Relaxed surfaces of SnIn8O8 (Fm-3m)

Miller indices refer to the conventional cell with roughly a = 10.7 Å. A slab's termination, or an adsorbate's site, needn't be the most stable one. Unless it was free, the lattice is the bulk crystal's, which may come from another functional.

A (100) slab (16 In, 16 O and 2 Sn atoms), relaxed in r2SCAN:
34
Lattice="7.5188 0 0 0 7.5188 0 0 0 24.9732" pbc="T T F"
In 3.759 0 6.898
In 0 0 7.345
O 2.177 0 8.475
O 5.342 0 8.475
O 0 1.754 8.602
O 0 5.764 8.602
In 1.72 1.676 9.757
In 5.798 1.676 9.757
In 1.72 5.843 9.757
In 5.798 5.843 9.757
Sn 3.759 3.759 9.958
O 2.016 0 11.269
O 5.502 0 11.269
O 0 2.034 11.337
O 0 5.485 11.337
In 0 0 12.257
In 3.759 0 12.469
In 0 3.759 12.504
In 3.759 3.759 12.717
O 3.759 1.726 13.636
O 3.759 5.793 13.636
O 1.743 3.759 13.705
O 5.776 3.759 13.705
Sn 0 0 15.015
In 2.039 2.083 15.217
In 5.48 2.083 15.217
In 2.039 5.436 15.217
In 5.48 5.436 15.217
O 3.759 2.005 16.371
O 3.759 5.514 16.371
O 1.583 3.759 16.499
O 5.936 3.759 16.499
In 3.759 3.759 17.629
In 0 3.759 18.075

A (100) slab (16 In, 16 O and 2 Sn atoms), relaxed in r2SCAN with the first 12 atoms held:
34
Lattice="7.5188 0 0 0 7.5188 0 0 0 24.7573" pbc="T T F"
O 3.759 1.728 11.265
O 1.728 3.759 11.265
O 5.791 3.759 11.265
O 3.759 5.791 11.265
In 3.759 3.759 12.271
In 3.759 0 12.487
In 0 3.759 12.487
In 0 0 12.702
O 2.032 0 13.708
O 5.487 0 13.708
O 0 2.032 13.708
O 0 5.487 13.708
In 3.759 0 7.003
In 0 3.759 7.003
In 3.759 3.759 7.065
O 3.759 1.694 8.509
O 1.694 3.759 8.509
O 5.825 3.759 8.509
O 3.759 5.825 8.509
In 2.065 2.065 9.758
In 5.453 2.065 9.758
In 2.065 5.453 9.758
In 5.453 5.453 9.758
Sn 0 0 9.943
Sn 3.759 3.759 15.021
In 1.713 1.713 15.249
In 5.806 1.713 15.249
In 1.713 5.806 15.249
In 5.806 5.806 15.249
O 1.958 0 16.467
O 5.561 0 16.467
O 0 1.958 16.467
O 0 5.561 16.467
In 0 0 17.3

A (111) slab (16 In, 16 O and 2 Sn atoms), relaxed in r2SCAN:
34
Lattice="7.5188 0 0 -3.7594 6.5115 0 0 0 24.9594" pbc="T T F"
O 3.759 0.117 7.316
O 1.981 3.197 7.316
O 5.538 3.197 7.316
In 3.759 2.17 7.773
In 0 2.43 7.816
In -1.655 5.297 7.816
In 1.655 5.297 7.816
O 0 4.341 9.007
Sn 0 0 9.399
O 3.759 2.17 9.99
In 2.049 1.183 11.039
In 5.47 1.183 11.039
In 3.759 4.145 11.039
In 0 4.341 11.087
O -1.75 3.331 11.678
O 1.75 3.331 11.678
O 0 6.362 11.678
O 1.75 1.01 13.282
O 5.769 1.01 13.282
O 3.759 4.491 13.282
In 0 0 13.872
In 3.759 0.196 13.921
In 2.049 3.158 13.921
In 5.47 3.158 13.921
O 3.759 2.17 14.969
Sn 0 4.341 15.561
O 0 0 15.953
In 0 1.911 17.143
In -2.104 5.556 17.143
In 2.104 5.556 17.143
In 3.759 2.17 17.186
O 1.981 1.144 17.643
O 5.538 1.144 17.643
O 3.759 4.224 17.643

A (110) slab (24 In, 24 O and 3 Sn atoms), relaxed in r2SCAN:
51
Lattice="7.5188 0 0 0 10.6332 0 0 0 25.9235" pbc="T T F"
In 2.199 0 7.056
In 5.32 0 7.056
O 3.759 1.398 7.694
O 3.759 9.235 7.694
Sn 0 0 9.186
In 3.759 2.693 9.239
In 3.759 7.94 9.239
In 0 2.885 9.38
In 0 7.748 9.38
O 1.997 3.755 9.479
O 5.521 3.755 9.479
O 1.997 6.878 9.479
O 5.521 6.878 9.479
In 1.737 5.317 10.887
In 5.781 5.317 10.887
O 3.759 1.398 11.015
O 3.759 9.235 11.015
In 2.032 0 11.207
In 5.487 0 11.207
O 0 3.942 11.351
O 0 6.692 11.351
O 1.725 1.424 12.962
O 5.794 1.424 12.962
In 3.759 2.408 12.962
In 0 2.616 12.962
Sn 3.759 5.317 12.962
In 0 8.017 12.962
In 3.759 8.225 12.962
O 1.725 9.209 12.962
O 5.794 9.209 12.962
O 0 3.942 14.572
O 0 6.692 14.572
In 2.032 0 14.717
In 5.487 0 14.717
O 3.759 1.398 14.909
O 3.759 9.235 14.909
In 1.737 5.317 15.036
In 5.781 5.317 15.036
O 1.997 3.755 16.445
O 5.521 3.755 16.445
O 1.997 6.878 16.445
O 5.521 6.878 16.445
In 0 2.885 16.543
In 0 7.748 16.543
Sn 0 0 16.738
In 3.759 2.693 16.685
In 3.759 7.94 16.685
O 3.759 1.398 18.229
O 3.759 9.235 18.229
In 2.199 0 18.867
In 5.32 0 18.867

A (210) slab (40 In, 40 O and 5 Sn atoms), relaxed in r2SCAN:
85
Lattice="10.6332 0 0 -5.3166 11.8883 0 0 0 28.2197" pbc="T T F"
In 0.074 2.716 7.458
O 9.35 1.072 7.565
O 1.477 1.21 7.759
In 2.54 5.772 7.935
In -5.212 11.658 8.627
O 1.46 3.905 8.688
O -1.28 3.61 8.799
In 8.137 1.899 9.087
In 2.545 2.096 9.374
Sn 5.383 2.526 9.579
In 5.546 8.903 9.657
O 3.471 6.236 9.832
O 9.243 0.426 10.249
O 6.255 6.969 10.158
O 1.483 0.427 10.338
In 0 4.378 10.325
In 2.388 10.577 10.334
In -2.22 10.68 10.367
In 5.217 5.168 10.495
O 3.983 9.001 11.199
O 1.523 3.011 11.325
O -3.751 9.324 11.375
In 0.017 1.333 11.595
O -1.276 3.052 11.563
In 2.887 7.18 11.61
In -2.951 7.277 11.676
Sn -0.05 7.019 11.796
In 5.393 1.176 12.009
O 1.437 11.329 12.339
O 3.911 5.296 12.404
O 6.795 5.284 12.366
O -1.291 11.389 12.375
In 2.702 3.649 12.912
In 7.956 3.648 12.927
In 5.314 9.299 12.876
In 0.028 9.735 12.945
O 3.889 2.039 13.524
O 6.791 2.021 13.56
O 6.731 7.762 13.642
O 3.863 7.773 13.674
In 5.34 6.045 13.891
Sn 0 0 14.11
In 2.902 0.007 14.084
In 2.415 11.881 14.135
In -0.024 5.843 14.329
O 1.454 4.115 14.545
O -1.415 4.127 14.578
O 1.427 9.85 14.695
O -1.475 9.867 14.66
In 5.289 2.153 15.275
In 0.003 2.589 15.344
In -2.639 8.24 15.293
In 2.615 8.239 15.308
O 6.607 0.499 15.845
O 1.406 6.592 15.816
O 3.879 0.56 15.881
O -1.479 6.604 15.854
In -0.077 10.712 16.21
Sn 5.367 4.87 16.424
In 8.267 4.612 16.544
In 2.429 4.709 16.61
In 5.3 10.555 16.625
O 6.593 8.837 16.656
O 9.068 2.564 16.845
O 3.793 8.878 16.894
O 1.334 2.887 17.02
In 0.099 6.72 17.725
In 7.536 1.208 17.852
In 2.929 1.312 17.885
In 5.317 7.51 17.895
O 3.834 11.461 17.882
O -3.926 11.462 17.971
O -0.938 4.919 18.062
O 1.845 5.652 18.388
In -0.23 2.985 18.563
Sn -0.067 9.363 18.64
In 2.771 9.793 18.846
In -2.82 9.989 19.133
O 6.597 8.278 19.421
O 3.856 7.983 19.532
In 10.529 0.23 19.592
In 2.776 6.116 20.284
O 3.84 10.679 20.461
O -4.033 10.817 20.655
In 5.243 9.172 20.762

A (331) slab (40 In, 40 O and 5 Sn atoms), relaxed in r2SCAN:
85
Lattice="7.5188 0 0 3.7594 16.3868 0 0 0 28.1204" pbc="T T F"
In 1.555 5.65 7.096
In 5.964 5.65 7.096
O 7.519 7.171 7.406
O 7.519 4.44 8.07
O 5.713 9.896 8.48
O 9.325 9.896 8.48
In 7.519 8.813 8.581
In 3.759 8.927 8.633
Sn 3.759 6.081 9.182
O 3.759 12.962 9.736
In 7.519 3.482 9.841
In 5.405 11.57 9.769
In 9.632 11.57 9.769
In 3.759 3.338 10.075
O 1.764 2.498 10.319
O 5.755 2.498 10.319
O 3.759 10.228 10.485
O 7.519 7.898 10.596
In 7.519 14.968 10.937
In 3.759 14.665 10.96
O 5.469 15.806 10.967
O 9.569 15.806 10.967
In 1.719 6.538 11.132
In 5.8 6.538 11.132
O 7.519 5.152 11.284
Sn 7.519 12.084 11.648
In 2.01 1.238 12.014
In 5.509 1.238 12.014
O 3.759 2.693 12.201
In 7.519 9.286 12.301
In 3.759 9.411 12.391
O 2.011 8.264 12.574
O 5.507 8.264 12.574
O 3.759 0 12.723
O 3.759 13.853 13.007
O 2.044 5.499 13.193
O 5.475 5.499 13.193
In 7.519 4.545 13.403
In 3.759 4.324 13.502
O 3.759 11.104 13.636
In 5.472 12.584 13.575
In 9.565 12.584 13.575
Sn 7.519 1.725 14.06
In 1.713 7.253 14.545
In 5.806 7.253 14.545
O 7.519 8.732 14.484
In 7.519 15.513 14.618
In 3.759 15.292 14.717
O 5.803 14.338 14.927
O 9.235 14.338 14.927
O 7.519 5.984 15.114
O 3.759 3.45 15.398
O 5.771 11.573 15.546
O 9.267 11.573 15.546
In 7.519 10.425 15.729
In 3.759 10.55 15.819
O 3.759 0.756 15.92
In 2.01 2.212 16.106
In 5.509 2.212 16.106
Sn 3.759 7.753 16.473
O 3.759 14.685 16.836
In 5.478 13.299 16.988
In 9.56 13.299 16.988
O 1.709 4.03 17.153
O 5.809 4.03 17.153
In 3.759 4.868 17.183
In 7.519 5.172 17.161
O 3.759 11.939 17.525
O 7.519 9.609 17.635
O 1.764 0.952 17.801
O 5.755 0.952 17.801
In 3.759 0.112 18.046
In 3.759 16.355 18.28
O 7.519 6.875 18.384
In 5.873 8.267 18.351
In 9.165 8.267 18.351
Sn 7.519 13.756 18.938
In 7.519 10.909 19.487
In 3.759 11.023 19.539
O 5.565 9.941 19.64
O 9.472 9.941 19.64
O 3.759 15.397 20.05
O 3.759 12.665 20.715
In 5.314 14.187 21.024
In 9.723 14.187 21.024
